Relaxed structures from a DFT study of one Cl2 molecule in porous organosilicate glass (SiCOH) with two methyl groups to three Si (modelled as Si27C18O45H54)

They can include metastable forms, forms that only their symmetry keeps from distorting, and reference structures, such as a clean host or a free molecule. Many lattices were held, and may come from another functional. Learned potentials proposed many of the starting structures, and made any amorphous part.

A cell of the film with one added Cl2 (18 C, 2 Cl, 54 H, 45 O and 27 Si atoms), relaxed in r2SCAN+rVV10:
146
Lattice="12.5733 0.129 0.0919 0.1428 13.7754 0.4231 0.101 0.4051 12.913" pbc="T T T"
Si 7.783 1.125 0.348
C 9.535 1.656 0.296
O 2.629 4.601 0.304
O 0.167 2.249 0.529
H 9.797 5.598 0.644
Si 1.866 5.94 0.778
O 0.472 8.847 0.774
O 6.86 2.308 0.993
O 0.278 5.61 0.978
H 9.934 1.824 1.3
H 10.331 4.058 1.34
O 2.865 10.575 1.349
Si 5.296 2.511 1.376
Si 11.511 8.749 1.353
O 6.197 11.464 1.376
C 10.141 5.111 1.563
O 2.227 1.144 1.682
O 7.779 13.575 1.692
Si 10.088 11.389 1.757
Si 0.747 1.729 1.938
O 4.8 1.123 2.09
H 5.426 4.864 2.094
O 10.953 10.066 2.083
Si 11.665 5.927 2.175
H 3.632 6.868 2.224
H 9.334 5.165 2.301
C 2.576 6.609 2.34
Si 7.291 12.182 2.349
O 11.423 7.526 2.398
O 8.618 11.203 2.408
O 10.826 12.669 2.384
C 5.081 3.923 2.534
Si 3.406 0.466 2.561
H 2.033 7.517 2.625
O 12.407 0.7 2.667
H 4.021 4.037 2.782
O 3.621 12.654 2.756
Si 2.989 11.158 2.851
O 0.817 2.959 2.989
H 8.044 2.855 3.118
H 2.486 5.891 3.162
H 5.018 9.889 3.408
H 5.633 3.756 3.463
O 1.488 11.242 3.48
O 12.152 5.339 3.619
Si 11.396 13.498 3.636
O 10.053 0.586 3.867
C 4.039 10.043 3.871
H 3.555 9.067 3.977
O 3.135 0.777 4.125
O 10.95 3.062 4.091
Si 12.379 3.818 4.116
C 6.727 12.435 4.077
H 5.908 13.152 4.139
C 8.141 2.652 4.189
H 7.369 1.924 4.459
Si 9.81 2.019 4.601
H 6.424 11.503 4.559
H 7.578 12.839 4.639
H 7.939 3.581 4.733
O 12.013 12.522 4.763
Cl 9.117 9.91 4.9
H 4.194 10.451 4.875
Si 0.84 11.602 4.933
Si 2.522 0.209 5.526
O 0.443 3.687 5.504
H 12.437 9.538 5.467
O 1.892 12.579 5.705
C 0.511 10.097 5.929
O 1.437 1.29 6.057
O 9.976 1.816 6.199
H 1.439 9.571 6.174
H 4.862 13.167 6.617
Si 0.868 2.66 6.706
Cl 9.441 9.033 6.66
H 12.579 10.478 6.96
H 4.336 0.884 7.057
H 10.225 4.82 7.057
H 8.986 12.993 7.149
C 4.057 13.716 7.119
H 3.048 3.653 7.233
Si 10.48 2.442 7.615
H 10.652 12.66 7.614
O 12.109 2.427 7.654
C 2.121 3.463 7.785
H 8.756 4.18 7.817
C 9.85 4.156 7.845
C 9.62 12.667 7.979
H 3.745 13.127 7.984
H 1.758 4.424 8.162
H 9.345 11.638 8.236
H 2.362 2.836 8.651
O 9.937 1.464 8.783
H 10.171 4.566 8.807
H 0.413 13.504 9.107
H 10.669 7.958 9.218
H 1.561 12.154 9.259
H 2.126 13.833 9.365
Si 9.421 13.768 9.439
C 1.31 13.153 9.631
H 4.987 1.56 9.695
O 7.846 13.95 9.8
H 12.529 3.712 9.912
H 4.5 4.155 9.971
H 4.715 13.612 10.042
C 5.021 0.613 10.244
H 3.339 5.472 10.215
C 10.3 7.851 10.243
H 9.218 8.005 10.241
H 10.503 6.825 10.566
C 4.097 4.856 10.708
O 10.191 13.162 10.738
H 11.142 3.19 10.874
C 12.143 3.627 10.932
O 10.705 10.578 10.94
H 4.911 5.516 11.025
H 4.403 0.722 11.142
O 0.196 8.772 11.131
Si 6.89 13.946 11.118
Si 11.14 9.057 11.337
H 12.066 4.632 11.363
O 0.575 0.898 11.514
H 6.924 9.396 11.482
Si 1.053 13.171 11.452
O 2.236 2.93 11.653
Si 10.825 12.027 11.667
O 7.341 1.238 11.762
O 6.969 12.457 11.775
Si 0.69 2.47 11.873
O 2.411 10.009 11.909
O 12.386 12.328 11.968
Si 3.387 3.964 12.151
O 2.369 12.632 12.248
Si 1.333 8.874 12.29
O 4.659 11.337 12.278
O 2.083 7.451 12.483
C 7.013 9.734 12.52
H 9.742 2.991 12.643
H 10.257 1.297 12.73
Si 3.105 11.26 12.683
Si 6.222 11.379 12.727
H 8.077 9.78 12.775
O 4.551 3.138 12.921
O 10.748 8.818 12.918
O 10.031 11.992 13.075
H 6.543 8.983 13.163

A cell of the film with one added Cl2 (18 C, 2 Cl, 54 H, 45 O and 27 Si atoms), relaxed in r2SCAN+rVV10:
146
Lattice="12.5733 0.129 0.0919 0.1428 13.7754 0.4231 0.101 0.4051 12.913" pbc="T T T"
Si 7.845 1.083 0.308
C 9.607 1.583 0.31
O 2.676 4.573 0.274
O 0.226 2.234 0.494
H 9.846 5.547 0.587
Si 1.911 5.913 0.743
O 0.511 8.818 0.747
O 6.926 2.294 0.901
O 0.323 5.58 0.936
H 9.975 1.761 1.325
Si 5.369 2.521 1.298
H 10.372 4.014 1.306
Si 11.548 8.716 1.323
O 2.946 10.616 1.299
O 6.2 11.433 1.313
C 10.184 5.07 1.514
O 2.281 1.129 1.65
Si 10.141 11.355 1.724
O 7.767 13.553 1.664
Si 0.795 1.703 1.903
O 4.863 1.155 2.047
H 5.536 4.887 1.954
Si 11.706 5.891 2.127
O 10.992 10.024 2.065
H 9.374 5.136 2.246
H 3.681 6.84 2.184
C 2.623 6.585 2.304
O 8.639 11.156 2.269
Si 7.32 12.129 2.281
C 5.188 3.962 2.425
O 11.459 7.487 2.359
O 10.853 12.611 2.424
Si 3.48 0.489 2.53
O 12.449 0.666 2.609
H 2.084 7.496 2.587
H 4.134 4.096 2.69
O 3.711 12.674 2.74
Si 3.08 11.178 2.808
H 8.108 2.789 3.046
O 0.857 2.923 2.965
H 2.533 5.871 3.128
H 5.756 3.812 3.347
H 5.106 9.884 3.348
O 1.587 11.25 3.455
O 12.193 5.308 3.573
Si 11.464 13.466 3.635
C 4.133 10.053 3.816
O 10.131 0.549 3.889
H 3.64 9.085 3.947
C 6.801 12.314 4.034
O 3.217 0.817 4.091
C 8.184 2.597 4.12
O 10.988 3.039 4.058
Si 12.416 3.792 4.082
H 5.875 12.878 4.15
H 7.413 1.864 4.381
H 6.688 11.345 4.527
H 7.603 12.856 4.549
Si 9.853 1.996 4.577
H 7.958 3.53 4.65
H 4.299 10.489 4.808
O 12.125 12.516 4.762
Si 0.964 11.614 4.92
Si 2.612 0.249 5.495
O 0.473 3.684 5.473
H 12.593 9.543 5.505
O 2.022 12.598 5.672
C 0.676 10.115 5.938
O 1.489 1.299 6.01
O 9.989 1.84 6.182
H 1.618 9.604 6.159
H 4.989 13.326 6.617
Si 0.907 2.658 6.672
H 0.205 10.376 6.891
H 4.357 1.017 7.052
H 10.282 4.822 7.076
H 9.085 12.995 7.088
C 4.145 13.825 7.105
H 3.076 3.67 7.212
Cl 4.724 10.217 7.512
Si 10.522 2.438 7.599
O 12.152 2.406 7.615
H 10.743 12.647 7.573
C 2.148 3.471 7.757
H 8.815 4.186 7.843
C 9.909 4.153 7.859
C 9.705 12.655 7.922
H 3.856 13.216 7.964
H 1.773 4.429 8.131
H 9.417 11.626 8.166
H 2.389 2.848 8.625
O 9.985 1.446 8.757
H 10.243 4.549 8.823
H 0.511 13.564 9.032
H 1.699 12.244 9.15
H 10.587 7.975 9.178
H 2.213 13.933 9.316
Si 9.488 13.739 9.392
Cl 4.727 10.682 9.455
C 1.414 13.222 9.551
H 5.084 1.585 9.722
O 7.908 13.892 9.744
H 12.567 3.682 9.879
H 4.537 4.197 9.919
H 4.775 13.65 9.999
C 5.102 0.615 10.229
H 3.334 5.473 10.177
C 10.328 7.814 10.229
H 9.242 7.899 10.329
H 10.616 6.792 10.496
C 4.113 4.877 10.663
O 10.262 13.132 10.687
H 11.188 3.128 10.833
C 12.18 3.585 10.897
O 10.753 10.546 10.907
H 4.904 5.562 10.985
H 4.493 0.701 11.137
O 0.236 8.738 11.103
Si 6.967 13.904 11.071
H 12.081 4.587 11.331
Si 11.179 9.024 11.305
H 7.015 9.354 11.443
Si 1.141 13.17 11.368
O 0.635 0.869 11.491
O 2.284 2.915 11.604
Si 10.918 12.003 11.608
O 7.458 1.182 11.707
O 7.025 12.411 11.724
Si 0.741 2.446 11.838
O 12.493 12.287 11.841
O 2.444 9.985 11.891
Si 3.43 3.955 12.1
O 4.713 11.269 12.18
O 2.46 12.619 12.152
Si 1.371 8.844 12.262
O 2.131 7.426 12.451
C 7.065 9.685 12.485
H 9.846 2.907 12.647
Si 3.158 11.243 12.624
Si 6.274 11.333 12.67
H 10.334 1.208 12.776
O 4.609 3.129 12.848
H 8.117 9.726 12.784
O 10.787 8.792 12.887
O 10.177 12.003 13.042
H 6.566 8.934 13.106

A cell of the film with one added Cl2 (18 C, 2 Cl, 54 H, 45 O and 27 Si atoms), relaxed in r2SCAN+rVV10:
146
Lattice="13.3844 -0.1208 0.0651 -0.1024 13.5384 -0.6705 0.1121 -0.6492 11.4552" pbc="T T T"
C 0.862 7.912 0.093
H 0.453 6.898 0.154
C 7.543 11.96 0.231
O 10.367 12.174 0.22
H 11.327 5.294 0.278
H 2.743 0.223 0.397
O 6.053 4.764 0.354
H 0.071 8.622 0.35
H 7.556 10.88 0.413
Si 8.521 2.017 0.542
Si 11.82 11.528 0.538
H 1.855 12.371 0.471
C 2.621 13.134 0.625
H 6.619 12.364 0.656
H 3.592 12.634 0.694
O 12.248 1.321 0.792
H 1.649 7.979 0.846
O 5.101 1.582 0.907
Si 9.031 12.75 0.968
O 11.69 10.184 1.417
O 12.699 12.614 1.384
O 9.109 0.833 1.466
O 7.881 3.18 1.467
H 1.641 10.44 1.513
Si 6.686 4.265 1.769
Cl 0.2 4.51 2.039
H 8.147 6.185 2.149
Si 12.754 0.705 2.193
H 2.715 9.208 2.181
H 10.693 7.483 2.357
C 2.187 10.137 2.41
O 0.858 1.365 2.47
Si 4.991 1.972 2.483
O 9.124 12.399 2.547
O 5.519 3.51 2.635
H 2.938 10.906 2.617
Si 2.313 0.668 2.73
C 7.355 5.685 2.715
H 9.368 8.617 2.652
O 3.424 1.851 2.911
H 6.569 6.418 2.922
Cl 13.22 6.107 3.042
C 10.351 8.292 3.011
Si 11.515 9.713 2.973
H 7.072 0.864 3.197
O 11.718 1.156 3.341
H 5.669 -0.178 3.514
C 6.028 0.858 3.525
O 12.976 9.292 3.544
H 7.777 5.359 3.67
O 10.936 10.965 3.839
H 2.431 5.498 3.939
Si 1.084 9.932 3.874
H 10.223 7.885 4.018
Si 9.752 12.072 4.011
O 2.214 -0.152 4.142
H 4.672 8.324 4.089
H 6.011 1.206 4.563
H 2.072 3.912 4.611
H 3.73 4.531 4.646
H 4.609 10.025 4.575
H 7.971 10.551 4.75
O 0.958 11.338 4.681
Si 1.084 12.942 4.65
C 2.678 4.811 4.756
Si 11.79 0.825 4.944
O 1.711 8.824 4.885
C 4.571 8.996 4.947
O 13.128 -0.065 5.147
C 8.43 11.468 5.133
H 7.642 12.22 5.236
O 10.506 -0.111 5.309
H 12.147 7.528 5.51
H 12.602 3.035 5.553
H 5.437 8.842 5.599
H 3.366 2.386 5.71
Si 3.007 8.638 5.856
C 11.848 2.348 5.954
H 10.892 2.878 5.983
H 4.264 11.976 6.014
H 4.436 1.05 6.123
H 8.831 11.259 6.13
Si 2.364 5.63 6.366
O 3.029 7.117 6.395
C 3.799 1.832 6.546
C 12.307 7.872 6.536
H 12.928 8.77 6.492
H 5.654 12.958 6.524
O 0.763 5.765 6.642
O 1.738 -0.11 6.75
C 4.975 12.155 6.827
H 12.14 2.115 6.983
H 11.334 8.138 6.961
H 5.57 11.245 6.958
H 4.42 2.521 7.125
O 2.862 9.631 7.125
H 11.752 11.983 7.208
H 9.743 0.772 7.431
Si 13.081 6.549 7.549
Si 2.508 1.046 7.591
O 3.072 4.803 7.585
H 11.248 10.381 7.774
O 1.412 2.126 8.134
O 11.877 5.581 8.084
C 11.535 11.385 8.1
H 8.354 1.522 8.245
H 7.558 3.89 8.3
C 9.275 0.952 8.403
O 0.839 10.707 8.394
Si 4.121 12.603 8.399
Si 2.348 10.149 8.561
H 10.682 11.835 8.617
H 8.989 -0.015 8.828
O 0.487 7.317 8.756
O 3.178 0.297 8.872
O 10.757 3.327 8.962
O 3.349 11.325 9.04
Si 3.304 4.95 9.183
Si 12.995 11.309 9.213
C 7.558 4.222 9.342
Si 11.822 4.512 9.306
H 7.676 5.311 9.338
O 13.318 3.879 9.388
Si 10.403 1.849 9.539
Si 1.146 2.96 9.502
O 4.847 4.737 9.575
O 2.844 6.415 9.65
O 0.105 12.913 9.615
O 11.812 1.046 9.7
O 2.345 8.972 9.668
H 8.433 3.802 9.84
O 2.459 3.787 9.938
Si 1.659 7.506 9.869
O 5.338 -0.438 10.141
O 5.569 2.228 10.056
Si 6 3.804 10.216
O 12.649 10.496 10.596
H 7.614 11.473 10.605
O 0.773 1.913 10.678
Si 12.979 0.686 10.754
H 10.22 5.539 10.815
Si 5.875 0.871 10.896
C 11.291 5.314 10.878
O 7.483 0.725 11.047
O 9.762 2.007 11.036
H 11.819 6.251 11.071

A cell of the film with one added Cl2 (18 C, 2 Cl, 54 H, 45 O and 27 Si atoms), relaxed in r2SCAN+rVV10:
146
Lattice="13.3844 -0.1208 0.0651 -0.1024 13.5384 -0.6705 0.1121 -0.6492 11.4552" pbc="T T T"
Cl 4.564 9.322 -0.169
C 7.561 11.962 0.112
C 0.899 7.959 0.174
H 7.596 10.874 0.231
O 10.382 12.174 0.175
H 11.344 5.278 0.314
H 0.481 6.95 0.261
H 2.732 0.228 0.389
O 6.051 4.78 0.402
Si 8.513 2.03 0.528
H 0.128 8.683 0.454
Si 11.833 11.533 0.51
H 1.845 12.379 0.466
H 6.624 12.318 0.554
C 2.614 13.141 0.617
H 3.584 12.637 0.683
O 12.249 1.335 0.778
O 5.091 1.595 0.901
H 1.723 8.03 0.887
Si 9.029 12.738 0.9
Cl 5.91 8.636 1.132
O 9.102 0.825 1.425
O 11.708 10.188 1.387
O 12.701 12.624 1.356
O 7.891 3.182 1.478
H 1.776 10.467 1.55
Si 6.696 4.26 1.804
Si 12.756 0.715 2.178
H 8.118 6.209 2.191
H 2.82 9.227 2.25
H 11.035 7.355 2.428
O 0.855 1.372 2.472
Si 4.992 1.959 2.485
H 9.579 8.36 2.472
C 2.293 10.16 2.463
O 9.095 12.362 2.476
Si 2.308 0.675 2.724
O 5.537 3.487 2.666
H 3.049 10.92 2.686
C 7.365 5.666 2.771
O 3.425 1.852 2.913
Si 11.563 9.698 2.941
H 6.565 6.364 3.039
C 10.54 8.171 2.965
H 7.061 0.807 3.174
O 11.716 1.151 3.332
H 5.641 -0.225 3.448
C 6.015 0.805 3.498
O 13.041 9.398 3.53
H 7.837 5.318 3.695
O 10.859 10.888 3.798
Si 1.155 9.959 3.901
Si 9.698 12.021 3.946
H 2.046 5.397 4.014
H 10.335 7.834 3.985
O 2.213 -0.145 4.135
H 4.718 8.357 4.105
H 5.998 1.116 4.548
H 3.499 4.522 4.513
H 4.636 10.048 4.612
Si 1.089 12.943 4.643
H 7.883 10.532 4.667
H 1.896 3.821 4.785
C 2.468 4.754 4.795
O 1.081 11.339 4.758
Si 11.776 0.743 4.918
O 1.738 8.809 4.895
C 4.604 9.016 4.972
O 13.089 -0.195 5.078
C 8.353 11.442 5.054
H 7.575 12.207 5.145
O 10.47 -0.172 5.251
H 12.263 7.548 5.509
H 12.657 2.895 5.636
H 5.466 8.86 5.628
H 3.42 2.454 5.732
Si 3.038 8.616 5.859
C 11.875 2.218 5.997
H 10.938 2.78 6.04
H 4.219 11.985 5.999
H 4.414 1.047 6.096
H 8.739 11.23 6.056
O 3.082 7.075 6.337
Si 2.351 5.624 6.407
C 3.822 1.849 6.547
C 12.327 7.908 6.54
H 12.929 8.821 6.533
H 5.613 12.978 6.472
O 1.673 -0.004 6.725
O 0.781 5.828 6.786
C 4.942 12.177 6.798
H 11.317 8.156 6.881
H 5.541 11.271 6.932
H 12.148 1.929 7.017
H 4.484 2.482 7.147
O 2.873 9.563 7.164
H 11.752 11.96 7.179
H 9.736 0.798 7.415
Si 2.497 1.101 7.577
O 3.112 4.805 7.602
Si 13.061 6.621 7.625
H 11.234 10.375 7.78
O 1.429 2.204 8.122
O 11.853 5.646 8.141
C 11.535 11.382 8.084
H 8.352 1.57 8.216
H 7.504 3.982 8.323
C 9.265 0.989 8.384
O 0.851 10.723 8.372
Si 4.103 12.635 8.376
Si 2.353 10.159 8.565
H 10.69 11.852 8.597
H 8.962 0.027 8.81
O 3.138 0.309 8.848
O 0.409 7.427 8.851
O 10.746 3.36 8.961
O 3.358 11.339 9.022
Si 3.291 4.986 9.206
Si 12.999 11.318 9.191
Si 11.806 4.542 9.332
O 13.304 3.913 9.401
C 7.529 4.281 9.376
H 7.662 5.369 9.405
Si 10.394 1.876 9.527
Si 1.138 2.998 9.505
O 2.775 6.451 9.614
O 0.092 12.928 9.59
O 11.801 1.069 9.688
O 4.822 4.813 9.657
O 2.343 9.018 9.722
H 8.41 3.833 9.838
Si 1.626 7.554 9.922
O 2.441 3.83 9.964
O 5.318 -0.384 10.107
O 5.538 2.285 10.071
Si 5.979 3.856 10.261
H 7.635 11.539 10.497
O 12.674 10.499 10.574
Si 12.972 0.703 10.737
O 0.77 1.923 10.653
Si 5.854 0.912 10.884
C 11.288 5.309 10.926
H 10.215 5.527 10.888
O 7.463 0.769 11.026
O 9.751 2.028 11.024
H 11.813 6.248 11.121

A cell of the film with one added Cl2 (18 C, 2 Cl, 54 H, 45 O and 27 Si atoms), relaxed in r2SCAN+rVV10:
146
Lattice="13.3844 -0.1208 0.0651 -0.1024 13.5384 -0.6705 0.1121 -0.6492 11.4552" pbc="T T T"
H 0.447 6.896 0.235
C 0.87 7.905 0.179
C 7.555 11.971 0.151
O 10.381 12.166 0.217
O 6.136 4.76 0.331
H 11.323 5.382 0.288
H 7.561 10.888 0.316
H 2.7 0.249 0.409
H 0.098 8.623 0.473
Si 11.845 11.529 0.508
H 1.86 12.391 0.52
Si 8.507 2.042 0.552
H 6.626 12.371 0.568
C 2.611 13.175 0.646
H 3.594 12.699 0.704
O 12.232 1.355 0.822
O 5.024 1.647 0.873
H 1.687 7.956 0.901
Si 9.031 12.745 0.929
O 12.73 12.62 1.334
O 9.111 0.83 1.425
O 11.75 10.18 1.383
O 7.918 3.191 1.54
H 1.774 10.43 1.53
Si 6.708 4.286 1.777
Si 12.748 0.703 2.205
H 8.161 6.209 2.19
H 2.849 9.212 2.219
H 11.263 7.304 2.402
H 9.736 8.198 2.385
C 2.319 10.144 2.433
O 0.835 1.383 2.517
Si 4.959 2.015 2.457
O 9.079 12.391 2.509
O 5.514 3.544 2.616
H 3.071 10.917 2.625
Si 2.304 0.714 2.749
Cl 10.506 4.076 2.7
C 7.337 5.723 2.723
O 3.401 1.914 2.913
H 6.541 6.46 2.869
C 10.686 8.079 2.918
Si 11.6 9.673 2.932
H 7.039 0.872 3.142
Cl 12.416 4.455 3.1
H 5.623 -0.162 3.428
O 11.698 1.071 3.373
C 5.994 0.869 3.466
O 13.078 9.468 3.559
H 7.706 5.42 3.707
O 10.798 10.81 3.772
H 10.465 7.72 3.927
Si 1.215 9.963 3.902
H 2.046 5.404 4.022
Si 9.678 11.974 3.963
O 2.247 -0.097 4.168
H 4.779 8.368 4.179
H 5.978 1.188 4.514
H 3.483 4.497 4.506
H 7.82 10.521 4.649
H 4.646 10.063 4.671
Si 1.129 12.934 4.659
H 1.869 3.822 4.785
C 2.458 4.745 4.797
O 1.227 11.333 4.78
O 1.778 8.79 4.881
Si 11.796 0.647 4.952
C 4.63 9.033 5.037
O 13.101 -0.314 5.056
C 8.319 11.405 5.059
H 7.568 12.191 5.176
O 10.49 -0.258 5.306
H 12.261 7.569 5.509
H 12.769 2.74 5.733
H 5.481 8.902 5.713
H 3.411 2.484 5.786
Si 3.05 8.607 5.886
H 4.192 11.986 6.011
H 4.382 1.052 6.108
C 11.94 2.1 6.055
H 11.034 2.712 6.069
H 8.703 11.152 6.053
O 3.103 7.057 6.337
Si 2.348 5.619 6.409
C 12.334 7.925 6.54
H 12.95 8.829 6.535
H 5.584 12.988 6.477
C 3.812 1.855 6.583
O 1.637 0.034 6.744
O 0.776 5.841 6.762
C 4.921 12.181 6.806
H 11.329 8.188 6.885
H 5.526 11.279 6.932
H 12.159 1.782 7.08
H 4.493 2.462 7.188
O 2.841 9.532 7.198
H 11.768 12.07 7.19
H 9.737 0.763 7.445
Si 2.482 1.111 7.611
O 3.084 4.799 7.619
Si 13.052 6.618 7.611
H 11.271 10.45 7.705
O 11.839 5.631 8.091
C 11.546 11.446 8.063
H 8.35 1.564 8.211
O 1.425 2.217 8.169
H 7.409 3.964 8.189
C 9.257 0.98 8.403
O 0.85 10.771 8.368
Si 4.089 12.626 8.39
Si 2.329 10.156 8.592
H 10.683 11.877 8.58
H 8.942 0.03 8.848
O 3.119 0.298 8.872
O 0.387 7.39 8.859
O 10.73 3.362 8.959
O 3.357 11.325 9.036
C 7.49 4.272 9.236
Si 3.273 5.004 9.219
H 7.622 5.36 9.247
Si 12.994 11.355 9.19
Si 11.783 4.558 9.311
O 13.281 3.931 9.413
Si 10.378 1.886 9.542
Si 1.117 3.024 9.54
O 2.787 6.484 9.615
O 11.782 1.083 9.73
H 8.395 3.83 9.655
O 4.805 4.814 9.662
O 2.263 9.033 9.755
Si 1.601 7.551 9.933
O 5.532 2.279 10.022
O 2.413 3.868 9.999
O 5.313 -0.386 10.113
Si 5.987 3.848 10.198
O 0.184 -0.583 10.301
H 7.643 11.502 10.527
O 12.646 10.507 10.551
O 0.744 1.957 10.695
Si 12.955 0.727 10.781
H 10.173 5.566 10.833
Si 5.828 0.928 10.877
C 11.251 5.373 10.874
O 9.716 2.057 11.028
H 11.758 6.329 11.027
O 7.431 0.796 11.076

A cell of the film with one added Cl2 (18 C, 2 Cl, 54 H, 45 O and 27 Si atoms), relaxed in r2SCAN+rVV10:
146
Lattice="13.3844 -0.1208 0.0651 -0.1024 13.5384 -0.6705 0.1121 -0.6492 11.4552" pbc="T T T"
H 0.464 6.917 0.242
C 0.879 7.929 0.175
C 7.54 11.953 0.165
O 10.351 12.163 0.187
H 2.637 0.265 0.325
H 11.277 5.31 0.292
O 5.954 4.734 0.428
H 0.097 8.647 0.441
H 7.553 10.874 0.351
H 1.775 12.408 0.416
Si 8.505 2.015 0.499
Si 11.811 11.54 0.522
H 6.604 12.355 0.563
H 3.514 12.678 0.597
C 2.541 13.176 0.552
O 12.204 1.369 0.792
O 5.052 1.624 0.822
H 1.681 7.998 0.911
Si 9.015 12.746 0.926
O 9.093 0.831 1.428
O 7.885 3.194 1.411
O 11.703 10.203 1.414
O 12.663 12.651 1.355
H 1.751 10.473 1.523
Si 6.669 4.222 1.802
Si 12.71 0.739 2.189
H 8.08 6.176 2.181
H 2.831 9.248 2.194
Si 4.951 1.911 2.421
H 11.188 7.333 2.45
C 2.3 10.176 2.42
O 0.808 1.398 2.479
H 9.677 8.252 2.472
O 9.103 12.405 2.508
H 5.345 13.157 2.49
H 3.05 10.949 2.619
Si 2.269 0.702 2.675
O 5.57 3.395 2.689
O 3.378 1.887 2.833
C 7.314 5.647 2.756
H 6.509 6.353 2.983
C 10.64 8.119 2.977
Si 11.574 9.702 2.965
H 6.926 0.602 3.132
C 5.858 0.613 3.368
O 11.688 1.159 3.37
O 13.063 9.485 3.564
H 7.762 5.323 3.7
O 10.793 10.841 3.822
Si 1.203 9.982 3.894
H 2.11 5.382 4.004
H 10.44 7.773 3.995
Si 9.684 12.022 3.977
O 2.236 -0.128 4.084
H 4.763 8.35 4.165
H 5.761 0.793 4.443
H 3.558 4.523 4.543
Cl 8.578 2.565 4.645
H 4.65 10.049 4.647
Si 1.134 12.952 4.606
H 7.785 10.63 4.685
H 1.956 3.806 4.771
C 2.517 4.745 4.798
O 1.216 11.353 4.775
Si 11.817 0.693 4.941
O 1.772 8.805 4.862
O 13.108 -0.29 5
C 4.623 9.021 5.019
C 8.308 11.508 5.077
H 7.58 12.32 5.169
O 10.51 -0.206 5.297
H 12.28 7.598 5.523
H 12.845 2.757 5.716
H 5.475 8.885 5.694
H 3.495 2.53 5.809
Cl 7.039 2.959 5.834
Si 3.039 8.616 5.871
H 4.154 11.998 5.956
C 12.024 2.121 6.068
H 11.13 2.744 6.149
H 8.677 11.269 6.08
H 4.481 1.122 6.201
O 3.079 7.072 6.342
Si 2.35 5.62 6.402
H 5.565 12.972 6.428
C 3.855 1.909 6.631
C 12.356 7.934 6.56
H 12.974 8.836 6.57
O 1.662 0.092 6.664
O 0.77 5.819 6.737
C 4.888 12.175 6.751
H 11.352 8.193 6.912
H 5.48 11.262 6.867
H 12.297 1.777 7.071
O 2.829 9.552 7.174
H 11.742 12.029 7.217
H 4.474 2.529 7.287
H 9.723 0.849 7.365
Si 2.488 1.135 7.587
O 3.08 4.816 7.623
Si 13.073 6.609 7.612
H 11.25 10.415 7.756
O 11.855 5.64 8.115
C 11.53 11.415 8.099
H 8.347 1.577 8.215
O 1.423 2.226 8.154
C 9.269 1.002 8.348
Si 4.077 12.623 8.345
O 0.841 10.749 8.392
H 7.659 4.049 8.454
Si 2.333 10.153 8.583
H 10.672 11.851 8.622
H 8.987 0.024 8.75
O 3.095 0.286 8.838
O 0.441 7.368 8.847
O 10.745 3.366 8.949
O 3.357 11.329 9.015
Si 3.295 4.995 9.221
Si 12.988 11.336 9.215
Si 11.797 4.554 9.322
O 13.297 3.934 9.429
Si 10.396 1.877 9.501
Si 1.13 3.02 9.537
C 7.583 4.341 9.505
O 4.837 4.789 9.621
H 7.678 5.432 9.551
O 0.075 12.942 9.637
O 11.808 1.08 9.679
O 2.826 6.468 9.657
O 2.304 9.022 9.739
Si 1.639 7.545 9.935
O 5.318 -0.385 10.044
O 5.599 2.28 10.001
O 2.437 3.85 9.993
H 8.434 3.914 10.039
Si 5.987 3.854 10.27
H 7.641 11.461 10.538
O 12.65 10.503 10.587
O 0.756 1.941 10.682
Si 12.954 0.723 10.759
Si 5.861 0.904 10.828
H 10.192 5.587 10.834
C 11.258 5.342 10.898
O 7.461 0.72 11.014
O 9.745 2.005 10.995
H 11.802 6.267 11.102
